Relaxed point defects in Fe5Ga (Cmmm)

Each is one defect in a periodic cell, named by the atoms that it adds and removes. Nearby atoms may have rearranged, and its site needn't be the most stable one. Unless it was free, the lattice is the bulk crystal's, which may come from another functional.

One interstitial Fe atom (Fe61Ga12, net moment 159.5 μB), relaxed in r2SCAN with the lattice free:
73
Lattice="5.9987 -5.9483 6.2487 5.9985 5.948 6.2488 -5.9987 5.9482 6.2488" pbc="T T T"
Fe 0.004 0.016 3.102
Fe 2.023 2.155 3.067
Fe -2.017 2.055 3.158
Fe 3.912 -1.949 4.542
Ga 2.022 0.032 4.607
Fe 0.019 1.92 4.719
Fe 4.026 1.92 4.718
Fe 2.023 4.01 4.735
Fe -2.087 3.999 4.818
Fe 3.982 -3.893 6.202
Fe 0.067 -0.043 6.186
Fe 3.978 -0.043 6.186
Fe 6.003 -5.933 6.258
Fe -1.974 2.038 6.267
Fe 2.022 2.025 6.258
Fe 0.019 3.92 6.258
Fe 4.026 3.92 6.258
Fe 5.891 -4.062 7.804
Fe 4.051 -1.956 7.804
Fe 6.968 -2.03 7.804
Ga 2.022 -0.02 7.804
Ga 5.883 0.08 7.804
Fe 0.038 1.927 7.804
Fe 4.006 1.927 7.804
Fe -1.96 4.009 7.804
Fe 2.022 4.018 7.804
Fe 6.005 4.009 7.804
Ga -3.976 6.019 7.804
Ga 0.045 5.975 7.804
Ga 4 5.975 7.804
Fe 8.021 -0.15 9.257
Fe -1.974 2.038 9.341
Fe 6.018 2.038 9.341
Fe 8.021 3.919 9.268
Fe 0.067 -0.043 9.422
Fe 3.978 -0.043 9.423
Fe 2.022 2.025 9.351
Fe 0.019 3.92 9.351
Fe 4.026 3.92 9.351
Fe -1.958 5.964 9.351
Fe 2.022 5.977 9.355
Fe 0.063 8.003 9.407
Fe 5.788 -2.016 9.673
Fe 6.131 3.999 10.791
Ga 6.045 0.069 10.94
Ga 9.997 0.069 10.939
Fe 0.019 1.92 10.89
Fe 4.026 1.92 10.89
Fe 8.021 1.921 10.851
Fe 2.023 4.01 10.873
Ga 0.046 6.017 10.918
Ga 3.999 6.017 10.918
Ga 2.022 0.032 11.002
Fe 2.022 7.869 11.007
Fe 0.132 9.947 11.066
Fe -0.211 3.933 12.185
Fe 4.256 3.932 12.187
Fe 4.041 0.016 12.507
Fe 8.021 0.029 12.502
Fe 6.062 2.055 12.45
Fe 2.023 2.155 12.542
Fe 8.021 3.914 12.465
Fe 0.02 7.986 12.516
Fe 2.022 5.799 12.601
Fe 2.022 9.867 12.59
Fe 4.152 1.886 14.053
Fe 8.021 1.971 14.053
Fe 3.072 3.919 14.053
Fe 5.993 3.992 14.053
Ga 4.16 6.028 14.053
Fe 2.022 7.851 14.053
Fe 8.021 3.914 15.641
Fe 4.256 3.932 15.92
